Relaxed point defects in La6MoO12 (R-3)

Each is one defect in a periodic cell, named by the atoms that it adds and removes. Nearby atoms may have rearranged, and its site needn't be the most stable one. Unless it was free, the lattice is the bulk crystal's, which may come from another functional.

O in place of one La atom (La17Mo3O37, charge +3, atomic moments summing to 1.7 μB), loosely relaxed in r2SCAN:
57
Lattice="0 0 -9.9385 5.1469 -8.9146 0 -5.1469 -8.9146 0" pbc="T T T"
La 1.589 -10.016 -9.902
La -2.281 -11.493 -9.765
Mo 0.12 -0.238 -9.822
La 0.855 -14.065 -9.727
O -0.716 -9.812 -9.271
O -1.334 -13.568 -9.161
O 2.179 -12.179 -9.197
O 3.624 -8.469 -9.127
O -4.032 -7.708 -9.031
O 0.497 -1.598 -8.736
O -1.148 -7.121 -7.748
O 1.571 -6.257 -7.728
O -0.514 -4.327 -7.6
O 1.457 -10.077 -7.394
O -2.152 -11.502 -7.306
O 0.788 -13.894 -7.204
La 2.408 -12.224 -6.76
La -0.78 -9.582 -6.804
La -1.614 -13.686 -6.723
O -0.595 -15.826 -6.572
La 2.792 -8.395 -6.602
La -3.394 -7.087 -6.649
Mo -0.005 -5.926 -6.627
La 0.841 -2.302 -6.33
O 3.784 -10.512 -5.849
O -3.019 -9.168 -5.784
O 0.508 -7.534 -5.691
O 1.133 -4.787 -5.558
O -1.607 -5.669 -5.549
O -1.047 -12.914 -4.393
O 1.652 -12.228 -4.352
O -0.481 -10.234 -4.383
O 2.973 -8.624 -4.242
O 0.826 -2.185 -3.976
La 3.595 -10.776 -3.402
La -2.708 -9.534 -3.408
O 0.74 -16.324 -3.296
Mo 0.03 -11.889 -3.339
La 0.689 -8.315 -3.311
La -2.463 -5.458 -3.127
La 1.629 -4.21 -3.118
O -0.329 -15.796 -2.701
O -1.516 -7.622 -2.737
O -0.835 -3.985 -2.609
O 1.905 -6.457 -2.478
O -1.579 -11.455 -2.253
O 1.24 -10.48 -2.345
O 0.594 -13.147 -2.106
O -0.402 -16.057 -1.34
O 4.175 -10.196 -1.039
O -3.521 -9.405 -0.998
O 0.774 -7.861 -0.852
O -2.183 -5.607 -0.724
O 1.417 -4.228 -0.717
La -1.596 -7.794 -0.254
La -0.808 -3.781 -0.167
La 2.431 -6.326 -0.125

O in place of one La atom (La17Mo3O37, charge -1), loosely relaxed in r2SCAN:
57
Lattice="0 0 -9.9385 5.1469 -8.9146 0 -5.1469 -8.9146 0" pbc="T T T"
Mo -0.009 -0.021 -9.913
La 1.52 -10.036 -9.808
La 0.805 -14.154 -9.685
La -2.432 -11.468 -9.718
O -1.389 -13.6 -9.199
O 2.164 -12.206 -9.228
O -0.814 -9.866 -9.222
O 3.491 -8.735 -8.892
O -3.917 -7.835 -8.816
O 0.501 -1.649 -8.83
O -1.134 -7.17 -7.657
O 1.516 -6.279 -7.741
O -0.546 -4.382 -7.631
O 0.808 -13.848 -7.291
O -2.156 -11.567 -7.292
O 1.337 -10.197 -7.328
La -1.58 -13.8 -6.767
La 2.392 -12.274 -6.781
La -0.837 -9.608 -6.76
O -0.753 -15.928 -6.599
Mo -0.02 -5.962 -6.629
La 2.781 -8.49 -6.497
La -3.638 -7.093 -6.512
La 0.812 -2.306 -6.433
O 3.76 -10.586 -5.857
O -3.005 -9.244 -5.839
O 0.559 -7.515 -5.586
O 1.137 -4.758 -5.58
O -1.598 -5.66 -5.499
O -0.999 -12.804 -4.451
O 1.644 -12.193 -4.333
O -0.493 -10.125 -4.3
O 0.855 -16.215 -4.009
O 3.837 -8.387 -4.049
O 0.815 -2.136 -4.011
O -0.589 -16.087 -3.679
La 3.618 -10.755 -3.425
La -2.816 -9.416 -3.432
Mo 0.001 -11.792 -3.316
La 1.649 -4.193 -3.159
La 0.725 -8.141 -3.14
La -2.573 -5.44 -3.113
O -1.498 -7.58 -2.697
O 2.005 -6.336 -2.597
O -0.887 -3.947 -2.635
O 1.271 -10.403 -2.361
O -1.604 -11.434 -2.245
O 0.553 -13.072 -2.075
O 4.117 -10.182 -1.064
O -3.549 -9.331 -1.036
O -0.426 -16.267 -0.79
O 0.707 -7.945 -0.688
O -2.218 -5.624 -0.721
O 1.359 -4.261 -0.739
La 2.415 -6.393 -0.274
La -1.625 -7.822 -0.171
La -0.83 -3.673 -0.179

O in place of one La atom (La17Mo3O37, charge -3), loosely relaxed in r2SCAN:
57
Lattice="0 0 -9.9385 5.1469 -8.9146 0 -5.1469 -8.9146 0" pbc="T T T"
Mo 5.101 -8.954 -9.925
La 0.785 -14.17 -9.766
La 1.493 -10.027 -9.781
La -2.431 -11.443 -9.726
O 2.137 -12.199 -9.251
O -1.388 -13.594 -9.22
O -0.822 -9.855 -9.204
O -3.913 -7.778 -8.883
O 3.524 -8.813 -8.848
O 0.5 -1.64 -8.831
O -1.142 -7.144 -7.709
O 1.547 -6.264 -7.733
O -0.52 -4.36 -7.712
O 0.791 -13.869 -7.362
O -2.127 -11.597 -7.305
O 1.297 -10.236 -7.315
La -1.565 -13.834 -6.769
La 2.385 -12.305 -6.802
La -0.861 -9.633 -6.738
La -3.618 -7.088 -6.602
Mo -0.038 -5.943 -6.648
O -0.753 -15.943 -6.463
La 2.725 -8.515 -6.42
La 0.827 -2.316 -6.44
O 3.797 -10.652 -5.957
O -3.03 -9.273 -5.935
O 0.418 -7.477 -5.615
O -1.591 -5.526 -5.593
O 1.133 -4.739 -5.598
O -1.059 -12.811 -4.457
O 1.602 -12.18 -4.35
O -0.525 -10.131 -4.289
O -3.789 -7.11 -4.299
O 2.732 -8.76 -4.178
O 0.778 -2.062 -4.021
La 3.546 -10.723 -3.506
La -2.918 -9.251 -3.44
Mo -0.049 -11.792 -3.302
La 1.603 -4.125 -3.163
La 0.796 -8.159 -3.146
La -2.57 -5.467 -3.11
O 0.863 -16.2 -2.918
O -1.444 -7.588 -2.613
O 1.989 -6.234 -2.565
O -0.841 -3.957 -2.615
O 1.148 -10.493 -2.27
O -1.654 -11.452 -2.243
O 0.509 -13.111 -2.094
O 4.102 -10.154 -1.099
O -3.545 -9.383 -0.995
O -0.525 -16.279 -0.751
O -2.189 -5.602 -0.67
O 1.352 -4.211 -0.704
O 0.744 -7.95 -0.635
La 2.369 -6.346 -0.285
La -1.626 -7.818 -0.205
La -0.843 -3.659 -0.204

O in place of one La atom (La17Mo3O37, charge -5), loosely relaxed in r2SCAN:
57
Lattice="0 0 -9.9385 5.1469 -8.9146 0 -5.1469 -8.9146 0" pbc="T T T"
Mo -5.121 -8.922 -9.93
La -2.387 -11.505 -9.742
La 1.586 -10.012 -9.668
La 0.873 -14.2 -9.64
O -1.271 -13.581 -9.253
O 2.15 -12.196 -9.211
O -0.752 -9.915 -9.149
O 3.584 -8.726 -8.944
O -3.877 -7.856 -8.886
O 0.553 -1.656 -8.868
O -0.68 -4.447 -7.79
O -1.22 -7.219 -7.654
O 1.459 -6.284 -7.65
O -2.099 -11.613 -7.307
O 0.898 -13.837 -7.242
O 1.417 -10.106 -7.234
O -0.61 -16.066 -6.867
La -1.437 -13.852 -6.657
La 2.462 -12.26 -6.739
La -0.784 -9.659 -6.699
Mo -0.11 -5.921 -6.625
La 0.872 -2.272 -6.492
La -3.54 -7.11 -6.436
La 2.776 -8.268 -6.145
O 3.9 -10.583 -5.896
O -2.949 -9.325 -5.918
O 0.79 -4.592 -5.652
O -1.748 -5.521 -5.58
O 0.295 -7.407 -5.503
O 2.821 -6.045 -4.949
O -0.87 -12.621 -4.543
O 1.738 -12.129 -4.273
O -0.444 -10.05 -4.206
O -3.709 -7.294 -4.114
O 2.796 -8.87 -3.968
O 0.969 -2.196 -4.025
La 3.773 -10.831 -3.476
La -2.759 -9.347 -3.464
La 2.021 -4.435 -3.476
Mo 0.109 -11.772 -3.208
La -2.555 -5.553 -3.13
La 0.858 -8.155 -3.037
O -0.843 -4.058 -2.613
O -1.405 -7.636 -2.508
O 2.003 -6.287 -2.273
O -1.531 -11.59 -2.211
O 0.598 -13.229 -2.125
O 1.148 -10.53 -2.15
O 4.169 -10.192 -1.103
O -3.466 -9.376 -1.064
O -0.361 -16.272 -0.879
O -2.199 -5.665 -0.653
O 0.773 -7.987 -0.534
O 1.358 -4.299 -0.443
La -0.809 -3.705 -0.255
La -1.586 -7.869 -0.13
La 2.44 -6.377 -0.088

O in place of one La atom (La17Mo3O37, charge +2, atomic moments summing to 2.6 μB), loosely relaxed in r2SCAN:
57
Lattice="0 0 -9.9385 5.1469 -8.9146 0 -5.1469 -8.9146 0" pbc="T T T"
La 1.607 -9.979 -9.901
La 0.857 -14.046 -9.753
La -2.251 -11.485 -9.76
Mo 0.127 -0.224 -9.833
O -0.693 -9.802 -9.262
O -1.325 -13.583 -9.17
O 2.182 -12.15 -9.233
O 3.657 -8.459 -9.135
O -4.033 -7.661 -9.048
O 0.521 -1.584 -8.746
O -1.173 -7.134 -7.747
O 1.569 -6.266 -7.71
O -0.496 -4.357 -7.648
O 1.476 -10.073 -7.393
O 0.816 -13.889 -7.26
O -2.091 -11.531 -7.318
La 2.449 -12.279 -6.792
La -0.782 -9.569 -6.797
La -1.536 -13.739 -6.729
La -3.448 -7.085 -6.668
Mo -0.005 -5.944 -6.632
O -0.645 -15.932 -6.428
La 2.833 -8.485 -6.437
La 0.898 -2.355 -6.338
O 3.868 -10.643 -5.923
O -2.997 -9.167 -5.808
O 0.439 -7.538 -5.682
O -1.647 -5.636 -5.583
O 1.114 -4.807 -5.542
O -1.043 -12.909 -4.407
O 1.65 -12.2 -4.375
O -0.489 -10.227 -4.374
O 2.794 -8.693 -4.212
O 0.847 -2.181 -3.982
La 3.592 -10.705 -3.482
La -2.697 -9.522 -3.42
O 0.726 -16.312 -3.308
Mo 0.039 -11.878 -3.344
La 0.73 -8.295 -3.292
La -2.443 -5.424 -3.142
La 1.641 -4.199 -3.111
O -0.371 -15.803 -2.717
O -1.562 -7.595 -2.727
O -0.817 -3.967 -2.61
O 1.765 -6.385 -2.375
O -1.585 -11.468 -2.251
O 1.207 -10.51 -2.313
O 0.595 -13.17 -2.141
O -0.45 -16.072 -1.353
O 4.198 -10.168 -1.057
O -3.485 -9.376 -0.995
O 0.762 -7.853 -0.82
O -2.168 -5.586 -0.72
O 1.422 -4.176 -0.682
La -1.595 -7.778 -0.242
La -0.8 -3.738 -0.197
La 2.401 -6.314 -0.085

O in place of one La atom (La17Mo3O37, charge -2, atomic moments summing to 0.9 μB), loosely relaxed in r2SCAN:
57
Lattice="0 0 -9.9385 5.1469 -8.9146 0 -5.1469 -8.9146 0" pbc="T T T"
Mo 5.111 -8.953 -9.926
La 0.791 -14.159 -9.768
La 1.507 -10.019 -9.793
La -2.418 -11.451 -9.733
O 2.142 -12.197 -9.262
O -1.385 -13.593 -9.219
O -0.822 -9.843 -9.226
O 3.528 -8.765 -8.866
O -3.924 -7.747 -8.875
O 0.52 -1.621 -8.83
O -1.15 -7.125 -7.726
O 1.53 -6.269 -7.718
O -0.543 -4.343 -7.675
O 0.798 -13.872 -7.363
O -2.134 -11.562 -7.302
O 1.308 -10.219 -7.337
La -1.557 -13.806 -6.771
La 2.381 -12.297 -6.813
La -0.845 -9.605 -6.771
La -3.604 -7.08 -6.613
Mo -0.038 -5.945 -6.65
O -0.735 -15.927 -6.434
La 2.729 -8.505 -6.421
La 0.826 -2.316 -6.436
O 3.801 -10.639 -5.938
O -3 -9.224 -5.858
O 0.413 -7.479 -5.615
O -1.649 -5.585 -5.576
O 1.11 -4.747 -5.586
O -1.042 -12.811 -4.461
O 1.626 -12.182 -4.348
O -0.519 -10.147 -4.32
O 1.03 -15.996 -4.186
O 2.731 -8.748 -4.166
O 0.798 -2.08 -4.024
La 3.578 -10.698 -3.495
La -2.749 -9.458 -3.434
Mo 0.002 -11.812 -3.314
La 0.783 -8.163 -3.154
La 1.628 -4.172 -3.151
La -2.51 -5.417 -3.118
O 0.85 -16.233 -2.872
O -1.522 -7.576 -2.693
O -0.835 -3.954 -2.619
O 2 -6.271 -2.548
O -1.652 -11.457 -2.255
O 1.139 -10.507 -2.278
O 0.516 -13.146 -2.127
O 4.103 -10.159 -1.082
O -3.543 -9.347 -1.027
O -0.509 -16.279 -0.782
O 0.703 -7.946 -0.669
O -2.187 -5.591 -0.697
O 1.355 -4.228 -0.701
La 2.375 -6.371 -0.265
La -1.645 -7.805 -0.205
La -0.831 -3.661 -0.185

O in place of one La atom (La17Mo3O37, charge -4, atomic moments summing to 0.9 μB), loosely relaxed in r2SCAN:
57
Lattice="0 0 -9.9385 5.1469 -8.9146 0 -5.1469 -8.9146 0" pbc="T T T"
La 1.515 -10.039 -9.786
La 0.795 -14.192 -9.748
La -2.437 -11.439 -9.732
O -1.379 -13.6 -9.208
O 2.146 -12.224 -9.218
O -0.844 -9.841 -9.181
O 3.305 -8.711 -8.914
O -3.825 -7.646 -8.893
O 0.481 -1.588 -8.81
O -1.113 -7.126 -7.712
O 1.549 -6.24 -7.723
O -0.51 -4.342 -7.693
O 0.782 -13.867 -7.329
O -2.135 -11.591 -7.302
O 1.276 -10.272 -7.286
La -1.566 -13.827 -6.765
La 2.39 -12.313 -6.792
La -0.862 -9.626 -6.742
La -3.619 -7.098 -6.621
Mo -0.032 -5.938 -6.646
La 2.722 -8.529 -6.479
O -0.757 -15.944 -6.446
La 0.827 -2.334 -6.43
O 3.808 -10.648 -5.963
O -3.036 -9.28 -5.936
O 0.431 -7.476 -5.62
O -1.591 -5.533 -5.589
O 1.138 -4.744 -5.573
O -1.047 -12.81 -4.463
O 1.611 -12.186 -4.349
O -0.538 -10.139 -4.298
O -3.802 -7.122 -4.298
O 2.732 -8.775 -4.196
O 0.786 -2.058 -4.016
La 3.546 -10.724 -3.48
La -2.893 -9.253 -3.428
Mo -0.039 -11.789 -3.299
La 0.798 -8.163 -3.159
La -2.571 -5.462 -3.122
La 1.617 -4.142 -3.136
O 0.869 -16.206 -2.912
O -1.434 -7.565 -2.652
O 2.017 -6.255 -2.552
O -0.82 -3.974 -2.644
O 1.138 -10.494 -2.288
O -1.644 -11.469 -2.237
O 0.511 -13.113 -2.099
O 4.001 -10.246 -1.072
O -3.471 -9.41 -1.008
O -0.506 -16.261 -0.747
O 0.731 -7.956 -0.666
O -2.187 -5.586 -0.701
O 1.347 -4.216 -0.694
La -1.643 -7.81 -0.212
La 2.397 -6.398 -0.241
La -0.851 -3.649 -0.216
Mo 5.102 -8.954 -0.016

O in place of one Mo atom (La18Mo2O37, charge +2, atomic moments summing to 1.8 μB), loosely relaxed in r2SCAN:
57
Lattice="0 0 -9.9385 5.1469 -8.9146 0 -5.1469 -8.9146 0" pbc="T T T"
La -2.227 -11.606 -9.77
La 1.306 -10.123 -9.796
La 0.856 -14.158 -9.693
O -4.289 -9.375 -9.675
O -1.386 -13.71 -9.231
O 2.14 -12.21 -9.213
O -0.879 -9.83 -9.177
O 0.643 -1.683 -9.036
O -3.678 -7.291 -8.784
O -0.431 -4.357 -7.682
O -0.986 -7.129 -7.632
O 1.681 -6.356 -7.608
O 1.403 -10.089 -7.414
O 0.766 -13.83 -7.259
O -2.143 -11.554 -7.334
La -1.579 -13.749 -6.774
La 2.388 -12.272 -6.816
La -0.83 -9.609 -6.767
Mo 0.004 -5.913 -6.578
La -3.575 -6.994 -6.419
La 0.848 -2.285 -6.4
La 2.666 -8.418 -6.322
O -0.787 -15.818 -5.899
O 3.785 -10.558 -5.946
O -2.983 -9.224 -5.895
O -1.573 -5.535 -5.55
O 1.153 -4.684 -5.563
O 0.492 -7.446 -5.472
O -1.149 -13.116 -4.352
O 1.566 -12.241 -4.381
O -0.513 -10.334 -4.361
O 2.928 -8.562 -4.007
O 0.759 -2.011 -4.028
O -3.829 -7.211 -3.929
La 3.53 -10.78 -3.59
La -0.869 -15.507 -3.521
La -2.771 -9.325 -3.523
Mo -0.024 -11.915 -3.325
La 0.759 -8.221 -3.079
La -2.398 -5.511 -3.098
La 1.537 -4.067 -3.139
O 2.103 -6.26 -2.552
O -0.834 -3.81 -2.555
O -1.435 -7.669 -2.527
O 0.45 -13.496 -2.259
O -1.627 -11.532 -2.266
O 1.071 -10.721 -2.253
O 3.717 -9.89 -1.084
O 4.265 -7.639 -1.023
O -3.494 -9.533 -0.86
O 0.75 -8.015 -0.661
O -2.102 -5.551 -0.719
O 1.322 -4.199 -0.692
O 3.8 -8.716 -0.343
La -0.869 -3.659 -0.183
La -1.606 -7.743 -0.085
La 2.126 -6.253 -0.124

O in place of one Mo atom (La18Mo2O37, charge -2, atomic moments summing to 1.7 μB), loosely relaxed in r2SCAN:
57
Lattice="0 0 -9.9385 5.1469 -8.9146 0 -5.1469 -8.9146 0" pbc="T T T"
La -2.368 -11.405 -9.818
La 1.547 -10.069 -9.788
La 0.857 -14.148 -9.668
O -1.405 -13.635 -9.231
O 2.142 -12.244 -9.118
O -0.757 -9.852 -9.15
O 3.48 -8.303 -9.022
O 0.565 -2.004 -8.85
O -3.568 -7.182 -8.749
O -0.456 -4.444 -7.693
O -0.954 -7.198 -7.624
O 1.661 -6.351 -7.633
O -2.106 -11.544 -7.281
O 1.422 -10.136 -7.316
O 0.744 -13.791 -7.197
La -1.583 -13.741 -6.817
La 2.42 -12.275 -6.78
La -0.809 -9.622 -6.79
Mo 0.015 -5.946 -6.614
La -3.539 -7.013 -6.491
La 2.74 -8.463 -6.361
La 0.876 -2.248 -6.422
O 3.821 -10.563 -5.952
O -0.763 -15.822 -5.917
O -2.987 -9.217 -5.943
O -1.571 -5.59 -5.569
O 1.16 -4.701 -5.597
O 0.556 -7.479 -5.477
O -1.129 -13.179 -4.419
O -0.502 -10.396 -4.407
O 1.613 -12.256 -4.345
O 2.997 -8.583 -4.014
O 0.788 -2.013 -4.015
O -3.841 -7.273 -3.903
La -0.836 -15.518 -3.544
La 3.577 -10.811 -3.458
La -2.731 -9.354 -3.415
Mo -0.037 -11.942 -3.318
La 1.557 -4.107 -3.205
La 0.827 -8.238 -3.086
La -2.413 -5.536 -3.141
O -1.317 -7.595 -2.679
O -0.758 -3.976 -2.735
O 2.15 -6.285 -2.588
O 0.444 -13.547 -2.303
O -1.644 -11.68 -2.333
O 0.901 -10.733 -2.217
O 3.494 -10.535 -1.173
O -2.992 -9.469 -1.104
O -0.707 -16.218 -0.861
O -2.181 -5.564 -0.811
O 1.328 -4.174 -0.804
O 0.795 -7.995 -0.71
La -0.883 -3.599 -0.266
La -1.665 -7.8 -0.144
La 2.135 -6.202 -0.14
O 4.461 -8.404 -0.047

O in place of one Mo atom (La18Mo2O37, charge -4), loosely relaxed in r2SCAN:
57
Lattice="0 0 -9.9385 5.1469 -8.9146 0 -5.1469 -8.9146 0" pbc="T T T"
O 4.49 -8.278 -9.899
La -2.455 -11.363 -9.771
La 1.584 -10.046 -9.793
La 0.848 -14.178 -9.656
O -1.41 -13.581 -9.193
O 2.135 -12.235 -9.095
O -0.754 -9.844 -9.132
O 3.319 -8.268 -9.011
O 0.624 -2.213 -8.778
O -3.483 -7.155 -8.717
O 1.622 -6.311 -7.665
O -0.594 -4.525 -7.652
O -0.943 -7.246 -7.611
O 1.424 -10.151 -7.294
O 0.725 -13.8 -7.184
O -2.039 -11.547 -7.211
La -1.595 -13.751 -6.808
La 2.393 -12.275 -6.771
La -0.802 -9.621 -6.784
Mo -0.001 -5.97 -6.626
La -3.538 -7.018 -6.471
La 0.858 -2.259 -6.525
La 2.773 -8.47 -6.413
O 3.81 -10.568 -5.965
O -3.003 -9.21 -5.981
O -0.768 -15.825 -5.907
O 1.146 -4.7 -5.624
O 0.596 -7.514 -5.496
O -1.571 -5.671 -5.514
O -1.112 -13.198 -4.412
O -0.517 -10.405 -4.415
O 1.624 -12.254 -4.334
O 3.011 -8.597 -4.02
O 0.78 -1.982 -3.973
O -3.843 -7.279 -3.887
La -0.833 -15.556 -3.494
La 3.6 -10.815 -3.45
La -2.72 -9.356 -3.42
Mo -0.049 -11.942 -3.296
La 1.544 -4.091 -3.235
La 0.832 -8.235 -3.119
La -2.416 -5.523 -3.131
O -0.738 -3.999 -2.77
O -1.292 -7.555 -2.74
O 2.126 -6.289 -2.664
O 0.442 -13.524 -2.285
O -1.652 -11.691 -2.345
O 0.87 -10.707 -2.228
O 3.451 -10.618 -1.199
O -2.914 -9.427 -1.164
O -0.709 -16.009 -0.872
O 1.355 -4.19 -0.865
O -2.181 -5.554 -0.812
O 0.782 -7.979 -0.745
La -1.646 -7.805 -0.177
La 2.22 -6.229 -0.186
La -0.835 -3.564 -0.205

O in place of one Mo atom (La18Mo2O37, charge -6), loosely relaxed in r2SCAN:
57
Lattice="0 0 -9.9385 5.1469 -8.9146 0 -5.1469 -8.9146 0" pbc="T T T"
La 0.751 -14.182 -9.797
La 1.628 -9.995 -9.769
La -2.493 -11.329 -9.726
O 2.135 -12.251 -9.175
O -0.758 -9.846 -9.157
O -1.437 -13.522 -9.142
O 2.872 -8.337 -8.812
O -3.516 -7.106 -8.82
O 0.401 -2.247 -8.739
O -4.125 -9.839 -8.427
O -0.603 -4.547 -7.769
O -0.968 -7.248 -7.665
O 1.602 -6.153 -7.645
O 0.708 -13.801 -7.199
O -2.084 -11.541 -7.18
O 1.341 -10.284 -7.23
La -1.574 -13.735 -6.792
La 2.416 -12.326 -6.834
La -0.814 -9.595 -6.802
Mo -0.001 -5.941 -6.689
La 2.741 -8.486 -6.553
La -3.605 -7.046 -6.579
La 0.883 -2.169 -6.392
O -0.785 -15.847 -6.018
O 3.811 -10.587 -5.972
O -2.944 -9.168 -5.871
O 0.554 -7.525 -5.58
O -1.667 -5.63 -5.622
O 1.003 -4.687 -5.555
O -1.143 -13.125 -4.403
O 1.605 -12.182 -4.444
O -0.551 -10.325 -4.412
O 3.027 -8.581 -3.979
O -3.858 -7.232 -3.97
O 0.762 -1.945 -3.954
La -0.863 -15.509 -3.456
La 3.538 -10.778 -3.462
La -2.737 -9.288 -3.43
Mo -0.015 -11.866 -3.317
La -2.422 -5.512 -3.252
La 0.814 -8.207 -3.195
La 1.568 -4.052 -3.168
O -1.325 -7.518 -2.788
O 2.017 -6.254 -2.766
O -0.751 -3.99 -2.797
O 0.593 -13.372 -2.361
O -1.569 -11.659 -2.28
O 0.98 -10.62 -2.326
O -0.706 -15.581 -1.187
O 3.544 -10.604 -1.2
O -2.9 -9.438 -1.179
O -2.216 -5.571 -0.909
O 0.746 -7.976 -0.844
O 1.354 -4.187 -0.825
La -0.909 -3.678 -0.332
La -1.65 -7.798 -0.206
La 2.397 -6.383 -0.21

O in place of one Mo atom (La18Mo2O37, charge +1, atomic moments summing to 0.9 μB), loosely relaxed in r2SCAN:
57
Lattice="0 0 -9.9385 5.1469 -8.9146 0 -5.1469 -8.9146 0" pbc="T T T"
La -2.161 -11.645 -9.765
La 1.369 -10.077 -9.802
La 0.85 -14.229 -9.675
O -1.392 -13.746 -9.176
O 2.147 -12.198 -9.218
O -0.84 -9.849 -9.165
O 0.731 -1.697 -9.057
O -3.64 -7.287 -8.763
O -0.437 -4.355 -7.68
O -0.975 -7.139 -7.624
O 1.668 -6.362 -7.603
O 1.415 -10.081 -7.405
O -2.132 -11.565 -7.315
O 0.757 -13.814 -7.231
La 2.391 -12.27 -6.823
La -0.828 -9.62 -6.778
La -1.591 -13.764 -6.748
Mo 0.007 -5.917 -6.584
La -3.576 -7.001 -6.458
La 0.85 -2.277 -6.408
La 2.665 -8.415 -6.302
O -0.786 -15.833 -5.89
O 3.788 -10.555 -5.938
O -2.98 -9.233 -5.897
O -1.572 -5.535 -5.551
O 1.151 -4.671 -5.562
O 0.489 -7.443 -5.461
O 1.578 -12.236 -4.374
O -0.511 -10.344 -4.371
O -1.146 -13.133 -4.336
O 2.92 -8.559 -4.002
O 0.742 -2.001 -4.031
O -3.838 -7.22 -3.915
La -0.873 -15.534 -3.463
La 3.52 -10.758 -3.548
La -2.776 -9.328 -3.526
Mo -0.02 -11.926 -3.318
La 0.75 -8.222 -3.074
La -2.408 -5.518 -3.093
La 1.539 -4.051 -3.132
O 2.046 -6.251 -2.596
O -0.836 -3.807 -2.553
O -1.447 -7.673 -2.546
O 0.457 -13.499 -2.258
O -1.618 -11.542 -2.271
O 1.054 -10.726 -2.241
O 3.68 -9.786 -1.074
O 4.286 -7.48 -0.997
O -3.362 -9.596 -0.898
O 0.69 -7.99 -0.671
O -2.088 -5.552 -0.72
O 1.344 -4.195 -0.695
O 3.669 -8.568 -0.306
La 2.153 -6.295 -0.158
La -0.861 -3.655 -0.175
La -1.647 -7.759 -0.063
O -4.416 -9.514 0

O in place of one Mo atom (La18Mo2O37, charge -1, atomic moments summing to 2.5 μB), loosely relaxed in r2SCAN:
57
Lattice="0 0 -9.9385 5.1469 -8.9146 0 -5.1469 -8.9146 0" pbc="T T T"
La -2.352 -11.455 -9.759
La 1.563 -10.081 -9.811
La 0.845 -14.162 -9.696
O -1.401 -13.618 -9.217
O -0.767 -9.857 -9.193
O 2.117 -12.256 -9.137
O 3.476 -8.285 -9.014
O -3.605 -7.323 -8.821
O 0.515 -2.013 -8.827
O -0.457 -4.443 -7.677
O -0.975 -7.193 -7.637
O 1.654 -6.334 -7.628
O -2.113 -11.554 -7.303
O 1.423 -10.142 -7.345
O 0.767 -13.857 -7.236
La -1.569 -13.75 -6.796
La 2.411 -12.289 -6.793
La -0.795 -9.621 -6.813
Mo 0.02 -5.948 -6.601
La -3.542 -7.043 -6.502
La 2.751 -8.479 -6.362
La 0.858 -2.28 -6.4
O -0.768 -15.82 -5.915
O 3.807 -10.589 -5.934
O -2.972 -9.242 -5.924
O -1.578 -5.606 -5.567
O 1.148 -4.71 -5.572
O 0.55 -7.505 -5.503
O -1.157 -13.146 -4.386
O 1.592 -12.258 -4.354
O -0.513 -10.375 -4.415
O 3.004 -8.578 -4.01
O -3.819 -7.252 -3.974
O 0.787 -2 -4.01
La -0.835 -15.517 -3.544
La -2.724 -9.333 -3.522
La 3.572 -10.809 -3.437
Mo -0.029 -11.917 -3.321
La 1.574 -4.078 -3.17
La 0.832 -8.217 -3.105
La -2.404 -5.53 -3.139
O -1.334 -7.624 -2.65
O -0.753 -3.98 -2.714
O 2.159 -6.271 -2.587
O 0.427 -13.516 -2.29
O -1.638 -11.565 -2.298
O 0.951 -10.707 -2.256
O 3.554 -10.525 -1.135
O -3.137 -9.42 -1.075
O -0.698 -16.186 -0.867
O -2.185 -5.576 -0.793
O 1.347 -4.172 -0.78
O 0.804 -7.993 -0.712
La -0.882 -3.619 -0.24
La -1.592 -7.76 -0.133
La 2.156 -6.217 -0.138
O 4.5 -8.371 -0.013

O in place of one Mo atom (La18Mo2O37, charge -3, atomic moments summing to 0.9 μB), loosely relaxed in r2SCAN:
57
Lattice="0 0 -9.9385 5.1469 -8.9146 0 -5.1469 -8.9146 0" pbc="T T T"
La -2.461 -11.345 -9.787
La 1.525 -10.053 -9.783
La 0.85 -14.124 -9.678
O -1.426 -13.611 -9.23
O 2.146 -12.214 -9.116
O -0.76 -9.84 -9.134
O 3.454 -8.295 -9.013
O -3.598 -7.165 -8.765
O 0.624 -2.171 -8.785
O 1.63 -6.36 -7.657
O -0.57 -4.544 -7.679
O -0.984 -7.251 -7.597
O 1.427 -10.141 -7.323
O 0.736 -13.789 -7.206
O -2.053 -11.553 -7.239
La -1.595 -13.752 -6.828
La 2.397 -12.279 -6.769
La -0.806 -9.627 -6.776
Mo -0.009 -5.978 -6.618
La -3.54 -7.017 -6.502
La 0.866 -2.258 -6.525
La 2.747 -8.472 -6.37
O -3.002 -9.21 -5.978
O -0.765 -15.825 -5.925
O 3.808 -10.576 -5.941
O 1.145 -4.715 -5.627
O 0.574 -7.53 -5.487
O -1.57 -5.645 -5.525
O -1.115 -13.188 -4.427
O -0.499 -10.392 -4.386
O 1.627 -12.257 -4.333
O 3.007 -8.579 -4.019
O 0.794 -1.996 -3.993
O -3.837 -7.258 -3.913
La -0.829 -15.518 -3.546
La 3.612 -10.804 -3.464
La -2.722 -9.338 -3.419
Mo -0.047 -11.949 -3.3
La 1.541 -4.097 -3.223
La 0.831 -8.251 -3.093
La -2.403 -5.512 -3.116
O -1.28 -7.55 -2.712
O -0.752 -3.953 -2.726
O 2.15 -6.29 -2.604
O 0.436 -13.559 -2.294
O -1.646 -11.698 -2.342
O 0.899 -10.75 -2.2
O 3.519 -10.455 -1.168
O -2.918 -9.395 -1.16
O -0.694 -16.209 -0.861
O -2.164 -5.532 -0.785
O 1.339 -4.184 -0.845
O 0.796 -7.99 -0.713
La -1.662 -7.785 -0.154
La 2.161 -6.198 -0.162
La -0.825 -3.519 -0.194
O 4.462 -8.422 -0.04
